Relaxed structures from a DFT study of these cases:
- N on O's site with added H near the interface of amorphous HfO2 on amorphous In3GaZn2O8
- N on O's site near the interface of amorphous HfO2 on amorphous In3GaZn2O8

They can include metastable forms and reference structures, such as a clean host or a free molecule. Learned potentials proposed many of the starting structures, and made any amorphous part.

A periodic cell (Ga10HHf40In30NO159Zn20, charge +4), relaxed in r2SCAN:
261
Lattice="11 0 0 0 11 0 0 0 26.6804" pbc="T T T"
O 7.908 0.945 0.04
O 4.344 5.737 0.342
In 1.721 9.251 0.263
O 5.045 0.048 0.541
O 3.47 8.27 0.74
Ga 0.868 4.074 0.787
In 9.662 1.845 0.944
O 10.553 5.42 0.942
Zn 5.068 1.927 1.033
O 0.367 7.844 1.165
O 7 5.33 1.434
Zn 6.924 7.426 1.44
O 7.452 9.619 1.472
O 8.857 7.343 1.63
In 9.669 9.389 1.789
In 1.977 0.976 1.882
O 0.606 2.601 1.988
In 4.852 9.519 1.954
O 0.754 10.27 1.951
Zn 7.219 0.454 2.091
O 1.94 5.053 2.055
In 3.662 6.527 2.117
In 8.88 5.267 2.339
O 3.589 2.224 2.392
Zn 5.91 4.147 2.446
Ga 0.725 6.482 2.417
O 9.238 0.409 2.453
O 6.395 2.286 2.516
O 9.125 3.206 2.779
O 5.396 7.63 2.762
O 3.179 10.483 2.988
Zn 3.028 3.836 3.303
O 2.111 7.368 3.312
O 4.597 5.043 3.491
O 5.875 10.728 3.467
Zn 4.385 0.944 3.747
O 10.518 5.896 3.684
In 1.583 9.299 3.733
O 10.287 9.123 3.901
Zn 7.71 2.41 3.958
In 10.942 3.457 3.994
O 7.882 5.649 4.254
In 9.977 0.184 4.448
O 0.641 1.446 4.582
In 5.799 6.599 4.646
In 9.241 7.404 4.651
O 1.896 3.926 4.915
O 7.285 8.111 4.933
O 8.051 0.719 4.963
In 6.669 9.99 5.293
O 3.821 1.583 5.426
O 7.076 3.1 5.689
O 9.805 3.783 5.694
O 3.886 7 5.669
O 1.838 9.312 5.807
Ga 8.074 4.677 5.864
In 1.965 2.124 6.161
In 2.648 5.438 6.234
O 4.732 9.828 6.29
H 0.405 0.234 6.413
O 6.234 5.469 6.365
Ga 3.395 8.552 6.517
O 9.902 7.884 6.553
O 10.511 10.891 6.566
Zn 5.475 3.57 6.805
Ga 4.276 0.515 6.905
In 7.666 1.443 6.976
Zn 0.363 9.009 7.041
O 7.456 10.375 7.207
O 3.712 4.089 7.402
O 5.615 1.622 7.472
O 8.709 5.331 7.514
O 1.024 5.621 7.462
In 10.528 4.094 7.714
N 2.618 0.514 7.853
O 0.878 2.445 7.954
Ga 9.095 7.081 7.95
O 9.138 2.302 8.113
Zn 6.377 6.053 8.175
O 2.849 8.116 8.235
In 10.313 0.546 8.629
O 6.296 4.072 8.784
O 7.496 7.582 8.754
O 0.508 9.745 8.867
Zn 1.441 6.748 9.009
In 7.021 9.695 9.094
O 10.383 7.024 9.279
Zn 2.099 1.915 9.366
Zn 5.45 1.33 9.461
In 4.28 4.456 9.483
In 2.671 9.802 9.488
O 4.968 10.407 9.585
O 7.317 1.208 9.708
O 9.061 10.042 9.745
In 7.99 3.385 9.759
O 10.018 4.259 9.812
O 5.245 6.413 9.805
O 3.969 2.432 9.863
O 2.634 5.62 10.199
Ga 10.506 8.795 10.274
O 10.486 1.184 10.57
O 2.308 0.463 10.695
O 1.319 7.969 10.691
Ga 9.778 5.922 10.793
In 6.981 7.071 11.005
O 1.641 2.926 11.092
In 3.742 7.175 11.107
O 7.985 5.27 11.174
O 6.647 9.11 11.164
In 8.543 0.571 11.281
O 9.164 7.678 11.333
O 3.518 9.163 11.535
In 10.586 3.046 11.605
Ga 5.14 10.119 11.568
O 8.483 2.698 11.757
Zn 0.827 0.4 11.936
In 3.6 1.938 11.943
O 4.027 4.056 12.094
In 2.016 4.771 12.079
O 10.848 9.692 12.085
O 5.436 0.896 12.209
O 10.87 5.227 12.163
O 5.377 6.761 12.529
In 1.327 8.296 12.785
Zn 8.021 4.21 12.909
O 2.594 6.569 13.145
In 9.138 8.786 13.117
O 8.111 10.706 13.082
O 10.755 1.504 13.16
Ga 4.963 5.102 13.262
O 2.497 0.909 13.444
O 5.186 9.856 13.64
O 6.371 4.084 13.796
O 1.203 3.857 13.892
O 10.69 7.458 13.866
Zn 5.858 8.045 13.983
O 7.709 7.686 14.05
Hf 6.338 0.425 14.239
Zn 3.36 10.33 14.317
O 9.204 4.535 14.404
Hf 10.966 5.547 14.378
Zn 9.715 0.674 14.649
Hf 1.162 1.969 14.707
O 2.218 8.747 14.655
O 4.302 5.298 15
O 5.166 1.927 15.078
O 8.037 0.44 15.43
Hf 3.123 6.988 15.354
O 0.446 10.943 15.364
O 10.386 2.403 15.637
Zn 8.276 6.729 15.565
O 4.88 7.979 15.661
Hf 5.788 3.905 15.778
O 1.471 5.883 15.811
O 2.437 2.373 16.199
O 3.074 10.731 16.243
O 5.804 10.749 16.154
O 9.967 5.935 16.258
O 7.448 2.808 16.399
Hf 9.218 3.858 16.445
O 6.961 5.438 16.379
Hf 1.339 9.726 16.677
Hf 4.318 1.189 16.844
O 7.63 7.948 17.043
Hf 5.798 8.94 17.192
O 4.61 3.407 17.343
O 2.472 7.825 17.257
Hf 7.779 0.93 17.351
O 10.785 8.291 17.361
O 0.137 4.098 17.563
Hf 0.645 6.421 17.645
O 9.476 10.706 17.676
Hf 2.036 3.324 17.899
O 9.246 2.117 18.224
O 8.633 4.675 18.24
O 5.926 1.267 18.31
Hf 7.048 6.069 18.335
Hf 9.036 8.821 18.337
O 5.302 7.378 18.42
O 4.475 9.9 18.506
O 7.214 10.032 18.51
O 1.288 10.672 18.464
O 3.349 1.861 18.661
O 2.176 5.19 18.701
O 0.895 2.148 19.116
Hf 10.492 0.57 19.239
O 6.017 4.782 19.313
Hf 5.219 2.975 19.438
Hf 10.095 3.683 19.443
Hf 3.598 8.153 19.382
O 10.683 5.872 19.487
O 8.341 7.195 19.485
O 1.492 7.724 19.735
O 10.015 9.488 19.997
Hf 5.897 10.683 20.038
Hf 2.505 0.668 20.093
O 6.837 2.447 20.49
Hf 1.538 5.785 20.639
O 3.629 6.564 20.642
O 4.531 1.048 20.718
O 9.833 1.951 20.706
O 8.738 4.494 20.739
O 2.721 9.707 20.736
O 5.077 9.024 20.899
O 0.641 0.187 21.005
O 0.507 3.993 21.038
O 4.294 3.694 21.13
Hf 9.296 6.356 21.135
Hf 0.704 9.075 21.196
O 7.331 10.662 21.383
O 2.308 1.924 21.716
O 0.104 6.981 21.873
Hf 7.503 3.483 21.997
Hf 0.329 2.14 22.085
O 8.041 7.622 22.095
Hf 4.402 5.495 22.215
O 6.421 5.201 22.378
O 2.268 5.639 22.535
Hf 4.155 2.153 22.649
Hf 3.909 9.132 22.598
Hf 8.213 9.538 22.667
O 1.967 8.563 22.827
O 10.225 9.413 22.803
O 4.211 0.033 23.113
O 8.862 5.363 23.092
O 6.204 2.357 23.259
O 8.891 2.614 23.302
O 4.81 7.365 23.276
O 4.042 4.054 23.621
O 0.615 0.674 23.728
O 0.445 3.251 23.822
Hf 7.264 6.585 23.792
Hf 1.362 6.863 23.824
O 7.278 8.644 24.267
O 8.613 10.921 24.292
Hf 9.739 4.2 24.549
O 3.226 1.841 24.563
Hf 7.513 1.722 24.701
Hf 10.523 10.252 24.691
O 6.145 0.185 24.946
O 10.939 5.907 24.909
O 3.754 9.196 24.863
O 5.769 5.798 25.005
O 2.815 6.296 25.059
Hf 4.141 0.118 25.252
Hf 1.19 1.908 25.261
O 0.594 8.495 25.252
O 8.41 6.267 25.509
O 8.095 3.487 25.557
Hf 3.876 4.311 25.594
Hf 4.492 7.377 25.59
Hf 7.311 9.861 26.041
O 10.854 0.58 26.21
O 10.647 3.146 26.231
O 9.31 9.14 26.225
O 5.354 3.156 26.299
O 2.213 3.481 26.341
Zn 6.801 4.714 26.299
Hf 10.048 7.105 26.345
O 2.392 0.297 26.495
O 6.043 8.306 26.574

A periodic cell (Ga10HHf40In30NO159Zn20, charge +1, net moment 1 μB), relaxed in r2SCAN:
261
Lattice="11 0 0 0 11 0 0 0 26.6804" pbc="T T T"
O 4.319 5.778 0.329
In 1.703 9.288 0.266
O 5.041 0.033 0.531
Ga 0.817 4.124 0.694
O 3.455 8.304 0.739
In 9.605 1.854 0.936
O 10.486 5.426 0.884
Zn 5.033 1.896 1.065
O 0.376 7.823 1.122
O 6.946 5.351 1.409
Zn 6.89 7.46 1.425
O 7.419 9.672 1.472
O 8.838 7.372 1.613
In 9.612 9.423 1.807
O 0.541 2.675 1.884
O 0.699 10.233 1.934
In 1.831 0.99 2.013
O 1.912 5.077 1.97
In 4.819 9.549 1.984
In 3.645 6.552 2.104
Zn 7.211 0.442 2.25
In 8.826 5.297 2.279
O 3.519 2.2 2.393
Zn 5.893 4.132 2.412
Ga 0.71 6.492 2.38
O 9.226 0.439 2.502
O 6.332 2.276 2.567
O 9.038 3.227 2.699
O 5.367 7.65 2.762
O 3.111 10.47 2.996
Zn 3.001 3.862 3.217
O 2.09 7.351 3.298
O 4.577 5.046 3.451
O 5.789 10.734 3.541
O 10.495 5.876 3.624
Zn 4.296 0.95 3.781
In 10.883 3.529 3.842
In 1.546 9.268 3.751
O 10.271 9.101 3.906
Zn 7.706 2.42 3.982
O 0.634 1.414 4.203
O 7.861 5.641 4.215
In 9.966 0.167 4.553
In 5.79 6.591 4.628
In 9.213 7.386 4.621
O 1.846 3.952 4.795
O 7.271 8.12 4.872
O 8.004 0.706 4.98
In 6.642 9.975 5.322
O 3.545 1.492 5.446
O 9.758 3.744 5.562
O 7.063 3.077 5.729
O 3.89 6.91 5.667
Ga 8.037 4.672 5.842
O 1.844 9.136 5.809
In 1.611 2.072 5.947
In 2.664 5.323 6.22
O 4.701 9.755 6.291
O 6.292 5.51 6.353
O 9.877 7.831 6.527
O 10.624 10.982 6.516
Ga 3.401 8.43 6.56
Ga 4.223 0.469 6.82
Zn 5.491 3.556 6.858
Zn 0.236 9.125 6.91
In 7.67 1.413 7.026
O 7.452 10.333 7.225
H 2.108 10.516 7.169
O 5.555 1.542 7.422
O 3.779 4.141 7.483
O 8.772 5.268 7.484
O 1.052 5.538 7.463
In 10.552 4.042 7.578
N 2.629 0.093 7.84
O 1.724 1.253 7.979
O 9.281 2.278 8.027
Ga 9.144 7.013 7.952
Zn 6.374 6.027 8.176
O 2.949 8.039 8.312
In 10.335 0.414 8.54
O 6.354 4.037 8.771
O 7.545 7.516 8.764
O 0.501 9.62 8.85
Zn 1.515 6.704 8.992
In 7.028 9.611 9.096
O 10.438 6.966 9.278
Zn 5.47 1.273 9.428
In 4.338 4.409 9.544
O 7.377 1.25 9.604
In 2.641 9.687 9.649
O 5.029 10.361 9.636
Zn 2.13 1.973 9.701
In 8.083 3.365 9.708
O 9.059 9.993 9.74
O 10.115 4.201 9.768
O 5.308 6.356 9.844
O 4.056 2.402 9.979
O 2.674 5.578 10.245
Ga 10.523 8.733 10.267
O 10.53 1.176 10.463
O 1.391 7.971 10.717
Ga 9.849 5.864 10.774
O 2.403 0.379 10.858
In 7.048 7.015 11.023
O 8.056 5.211 11.143
In 3.803 7.118 11.134
In 8.569 0.555 11.215
O 6.7 9.045 11.188
O 1.671 2.933 11.28
O 9.21 7.618 11.335
In 10.614 3.002 11.615
O 3.613 9.084 11.614
Ga 5.208 10.083 11.595
O 8.522 2.66 11.737
Zn 0.798 0.347 11.89
In 3.707 1.902 12.061
O 10.847 9.649 12.059
O 5.554 0.861 12.228
O 4.073 4.046 12.151
In 2.061 4.774 12.159
O 10.9 5.198 12.177
O 5.446 6.731 12.554
In 1.38 8.314 12.807
Zn 8.077 4.172 12.899
O 8.139 10.701 13.032
In 9.159 8.782 13.098
O 10.841 1.481 13.153
O 2.642 6.576 13.191
Ga 5.02 5.09 13.296
O 2.665 0.984 13.619
O 5.247 9.842 13.678
O 6.429 4.062 13.797
O 10.737 7.477 13.868
O 1.239 3.906 13.979
Zn 5.903 8.029 14.001
O 7.755 7.671 14.056
Hf 6.41 0.409 14.24
O 9.224 4.552 14.408
Hf 10.987 5.566 14.397
Zn 3.423 10.338 14.374
Zn 9.8 0.687 14.681
Hf 1.202 2.005 14.717
O 2.272 8.749 14.684
O 4.347 5.287 15.025
O 5.218 1.911 15.079
O 8.109 0.393 15.414
Hf 3.166 6.979 15.378
O 0.51 10.922 15.373
Zn 8.305 6.708 15.576
O 10.446 2.396 15.677
O 4.923 7.975 15.677
Hf 5.847 3.877 15.779
O 1.504 5.906 15.84
O 2.479 2.377 16.24
O 5.873 10.759 16.187
O 10.01 5.938 16.257
O 3.129 10.71 16.309
O 7.503 2.775 16.37
Hf 9.268 3.842 16.44
O 6.974 5.436 16.379
Hf 1.378 9.727 16.688
Hf 4.36 1.199 16.856
O 7.66 7.94 17.045
Hf 5.834 8.933 17.216
Hf 7.81 0.903 17.337
O 4.691 3.389 17.346
O 2.528 7.826 17.295
O 10.818 8.282 17.374
O 0.148 4.104 17.598
Hf 0.658 6.41 17.666
O 9.506 10.679 17.667
Hf 2.029 3.313 17.926
O 8.633 4.638 18.22
O 5.962 1.268 18.327
O 9.253 2.076 18.255
Hf 7.087 6.016 18.35
Hf 9.059 8.804 18.338
O 5.32 7.385 18.432
O 4.51 9.903 18.53
O 7.246 10.022 18.527
O 1.302 10.665 18.48
O 3.377 1.878 18.679
O 2.198 5.183 18.72
O 0.908 2.13 19.133
Hf 10.496 0.563 19.242
O 5.988 4.817 19.349
Hf 5.25 2.997 19.449
Hf 10.055 3.681 19.443
Hf 3.612 8.151 19.368
O 10.686 5.877 19.504
O 8.35 7.189 19.491
O 1.495 7.723 19.739
O 10.019 9.483 20.005
Hf 5.916 10.708 20.044
Hf 2.515 0.672 20.093
O 6.84 2.447 20.51
Hf 1.533 5.785 20.643
O 4.531 1.044 20.734
O 9.836 1.945 20.713
O 8.729 4.511 20.745
O 3.63 6.584 20.655
O 2.733 9.706 20.734
O 5.104 9.049 20.923
O 0.65 0.183 21.013
O 0.501 3.996 21.035
O 4.291 3.697 21.14
Hf 9.296 6.363 21.147
Hf 0.712 9.077 21.194
O 7.356 10.689 21.381
O 2.309 1.928 21.715
O 0.104 6.992 21.883
Hf 7.485 3.501 21.997
Hf 0.33 2.15 22.081
O 8.03 7.635 22.09
Hf 4.397 5.502 22.215
O 6.409 5.223 22.38
O 2.26 5.65 22.539
Hf 3.912 9.147 22.59
Hf 4.152 2.158 22.654
Hf 8.213 9.548 22.663
O 1.966 8.575 22.824
O 10.226 9.417 22.804
O 4.199 0.043 23.121
O 8.846 5.394 23.093
O 6.188 2.377 23.261
O 8.892 2.629 23.277
O 4.806 7.383 23.28
O 4.032 4.063 23.624
O 0.605 0.687 23.732
O 0.441 3.265 23.805
Hf 7.242 6.618 23.797
Hf 1.346 6.883 23.821
O 7.264 8.679 24.258
O 8.608 10.942 24.263
Hf 9.729 4.211 24.523
O 3.211 1.847 24.562
Hf 7.518 1.727 24.683
Hf 10.502 10.267 24.693
O 6.121 0.216 24.94
O 10.914 5.931 24.896
O 3.723 9.214 24.863
O 5.738 5.808 24.996
O 2.794 6.32 25.051
O 0.575 8.52 25.242
Hf 4.115 0.131 25.266
Hf 1.176 1.907 25.271
O 8.05 3.53 25.497
O 8.373 6.318 25.504
Hf 3.861 4.345 25.591
Hf 4.474 7.405 25.592
Hf 7.278 9.908 26.071
O 10.836 0.584 26.212
O 10.594 3.14 26.177
O 9.283 9.175 26.222
O 2.167 3.537 26.27
Zn 6.769 4.723 26.284
Hf 10.017 7.144 26.333
O 5.293 3.188 26.373
O 2.371 0.339 26.52
O 6.027 8.321 26.547
O 7.904 0.987 26.661

A periodic cell (Ga10HHf40In30NO159Zn20, charge +2), relaxed in r2SCAN:
261
Lattice="11 0 0 0 11 0 0 0 26.6804" pbc="T T T"
O 5.16 3.296 0.032
O 4.294 5.818 0.34
In 1.675 9.277 0.274
O 5.018 10.983 0.513
Ga 0.783 4.104 0.692
O 3.423 8.297 0.724
O 10.423 5.429 0.841
In 9.59 1.845 0.912
O 0.293 7.787 1.118
Zn 4.891 1.77 1.205
O 6.983 5.437 1.36
O 7.382 9.662 1.472
Zn 6.881 7.507 1.557
O 0.518 2.646 1.844
In 9.601 9.383 1.792
Zn 5.689 4.129 1.945
O 0.659 10.193 1.907
In 1.773 0.964 2.049
O 1.875 5.016 1.993
In 4.767 9.533 1.993
In 3.588 6.537 2.121
Zn 7.163 0.465 2.198
O 8.773 7.419 2.17
In 8.792 5.207 2.305
O 9.201 0.395 2.397
O 6.404 2.316 2.378
Ga 0.652 6.432 2.366
O 3.479 2.076 2.618
O 9.078 3.17 2.735
O 5.283 7.643 2.789
O 3.042 10.395 2.988
Zn 2.996 3.815 3.312
O 4.58 4.979 3.335
O 2.014 7.313 3.269
O 5.683 10.787 3.507
O 10.515 5.72 3.621
In 1.496 9.221 3.745
Zn 7.549 2.51 3.89
In 10.915 3.525 3.89
O 10.283 9.156 4.007
Zn 4.063 0.739 4.053
O 0.641 1.352 4.09
O 7.867 5.526 4.255
In 9.884 0.242 4.402
In 9.076 7.365 4.41
In 5.722 6.466 4.623
O 7.921 0.706 4.818
O 7.15 8.029 4.824
O 1.859 3.705 4.928
In 6.606 9.91 5.18
O 3.783 6.803 5.625
O 7.101 3.109 5.671
O 9.88 3.622 5.702
O 3.313 0.989 5.825
O 1.794 9.14 5.796
Ga 8.128 4.635 5.884
In 1.407 1.681 5.995
O 4.715 9.574 6.16
In 2.596 5.211 6.255
O 10.62 0.173 6.391
O 6.304 5.486 6.388
O 9.72 7.674 6.366
Zn 10.941 9.123 6.441
Ga 3.332 8.354 6.528
In 7.692 1.405 6.842
Zn 5.526 3.574 6.878
Ga 4.436 0.176 7.051
O 7.484 10.318 7.051
O 5.628 1.571 7.264
O 3.818 4.173 7.51
O 1.005 5.547 7.48
O 8.752 5.174 7.579
H 1.524 10.392 7.558
In 10.6 4 7.719
O 0.968 2.277 7.949
Ga 9.144 6.951 7.904
O 9.047 2.282 8.134
Zn 6.289 6.108 8.146
O 3.039 8.017 8.325
O 0.367 9.042 8.388
In 10.386 0.64 8.514
N 1.113 10.3 8.492
O 7.569 7.546 8.73
O 6.284 3.962 8.831
O 4.484 10.665 8.818
Zn 1.492 6.853 8.887
In 7.204 9.711 8.961
Zn 5.445 1.421 9.317
O 10.382 6.917 9.305
Zn 2.036 2.046 9.545
In 4.276 4.46 9.559
O 7.182 0.795 9.662
In 8.058 3.479 9.698
In 2.79 9.733 9.692
O 9.243 10.022 9.66
O 10.104 4.196 9.835
O 5.318 6.362 9.834
O 3.965 2.436 9.885
O 2.627 5.713 10.231
Ga 10.485 8.699 10.231
O 10.469 1.213 10.522
O 1.325 8.191 10.695
O 2.354 0.497 10.807
Ga 9.814 5.882 10.8
O 6.457 9.113 10.841
In 7.045 7.093 10.946
In 3.835 7.168 11.126
In 8.562 0.547 11.211
O 1.642 2.994 11.247
O 8.029 5.264 11.154
O 9.147 7.69 11.345
O 3.716 9.173 11.547
In 10.584 3.021 11.648
O 8.432 2.664 11.667
Zn 0.772 0.378 11.873
Ga 5.304 10.092 11.853
In 3.61 1.93 11.956
O 4.073 4.109 12.054
In 2.039 4.834 12.107
O 10.789 9.716 12.143
O 10.872 5.245 12.197
O 5.463 0.892 12.251
O 5.481 6.787 12.534
In 1.324 8.36 12.815
Zn 8.057 4.178 12.884
O 7.932 10.604 12.925
O 2.651 6.652 13.119
O 10.825 1.518 13.181
Ga 5.026 5.111 13.235
In 9.156 8.812 13.154
O 2.662 1.012 13.596
O 5.269 9.826 13.749
O 6.408 4.066 13.772
O 10.725 7.485 13.884
O 1.268 3.952 13.957
O 7.764 7.674 14.081
Zn 5.915 7.971 14.08
Hf 6.42 0.454 14.274
O 9.219 4.527 14.394
Hf 10.972 5.568 14.395
Zn 3.39 10.391 14.385
Hf 1.244 2.061 14.695
O 2.282 8.774 14.662
Zn 9.884 0.722 14.776
O 4.346 5.319 14.964
O 5.206 1.929 15.091
O 8.152 0.416 15.355
Hf 3.157 7.002 15.354
O 0.57 10.946 15.387
Zn 8.312 6.711 15.599
O 10.505 2.431 15.699
O 4.911 7.982 15.71
Hf 5.834 3.902 15.761
O 1.502 5.927 15.819
O 2.507 2.391 16.236
O 5.932 10.79 16.201
O 7.499 2.775 16.333
O 10.005 5.928 16.253
O 3.171 10.709 16.322
Hf 9.267 3.839 16.441
O 6.96 5.448 16.38
Hf 1.405 9.727 16.702
Hf 4.372 1.22 16.871
O 7.66 7.951 17.048
Hf 5.838 8.949 17.237
Hf 7.813 0.902 17.315
O 4.705 3.414 17.347
O 2.531 7.834 17.277
O 10.826 8.285 17.365
O 0.158 4.123 17.602
O 9.512 10.683 17.639
Hf 0.67 6.416 17.662
Hf 2.031 3.319 17.922
O 9.254 2.082 18.224
O 8.629 4.637 18.214
O 5.978 1.286 18.324
Hf 9.069 8.806 18.331
Hf 7.088 6.021 18.357
O 5.335 7.397 18.445
O 4.524 9.918 18.54
O 7.261 10.037 18.531
O 1.321 10.662 18.484
O 3.389 1.894 18.683
O 2.216 5.19 18.709
O 0.913 2.126 19.115
Hf 10.506 0.563 19.224
Hf 10.061 3.678 19.433
O 5.996 4.829 19.373
Hf 3.629 8.155 19.384
Hf 5.258 3.01 19.452
O 10.696 5.875 19.498
O 8.369 7.186 19.482
O 1.508 7.72 19.723
O 10.031 9.489 19.991
Hf 2.532 0.672 20.095
Hf 5.937 10.728 20.052
O 6.848 2.441 20.503
Hf 1.545 5.774 20.628
O 4.542 1.049 20.736
O 9.844 1.934 20.685
O 8.741 4.502 20.744
O 3.639 6.593 20.67
O 2.748 9.704 20.732
O 5.126 9.06 20.922
O 0.661 0.18 21.001
O 0.509 3.984 21.02
O 4.299 3.692 21.149
Hf 9.31 6.352 21.14
Hf 0.728 9.073 21.179
O 7.376 10.699 21.388
O 2.319 1.923 21.716
O 0.125 6.977 21.87
Hf 7.489 3.491 21.99
Hf 0.335 2.132 22.064
O 8.029 7.619 22.07
Hf 4.406 5.485 22.223
O 6.415 5.21 22.372
O 2.272 5.602 22.523
Hf 3.939 9.138 22.59
Hf 8.232 9.528 22.641
Hf 4.16 2.154 22.666
O 1.991 8.556 22.805
O 10.247 9.392 22.785
O 4.192 0.039 23.119
O 8.839 5.386 23.096
O 8.926 2.598 23.239
O 6.204 2.352 23.254
O 4.849 7.371 23.271
O 0.63 0.661 23.726
O 4.072 4.048 23.652
O 0.459 3.236 23.789
Hf 7.221 6.62 23.769
Hf 1.391 6.861 23.781
O 7.269 8.67 24.238
O 8.636 10.904 24.238
Hf 9.74 4.159 24.475
Hf 7.548 1.671 24.649
O 3.239 1.847 24.59
Hf 10.521 10.251 24.675
O 10.936 5.901 24.823
O 3.735 9.194 24.847
O 6.126 0.194 24.931
O 5.74 5.792 25
O 2.818 6.295 25.03
O 0.584 8.483 25.225
Hf 4.113 0.108 25.266
Hf 1.189 1.888 25.274
O 8.02 3.506 25.436
O 8.384 6.335 25.509
Hf 3.853 4.36 25.621
Hf 4.487 7.406 25.614
Hf 7.276 9.872 26.068
O 10.834 0.561 26.188
O 10.569 3.128 26.151
O 2.128 3.565 26.237
Zn 6.926 4.853 26.226
Hf 10.097 7.098 26.222
O 9.274 9.098 26.238
O 2.365 0.329 26.521
O 7.925 0.949 26.604
O 6.057 8.271 26.557
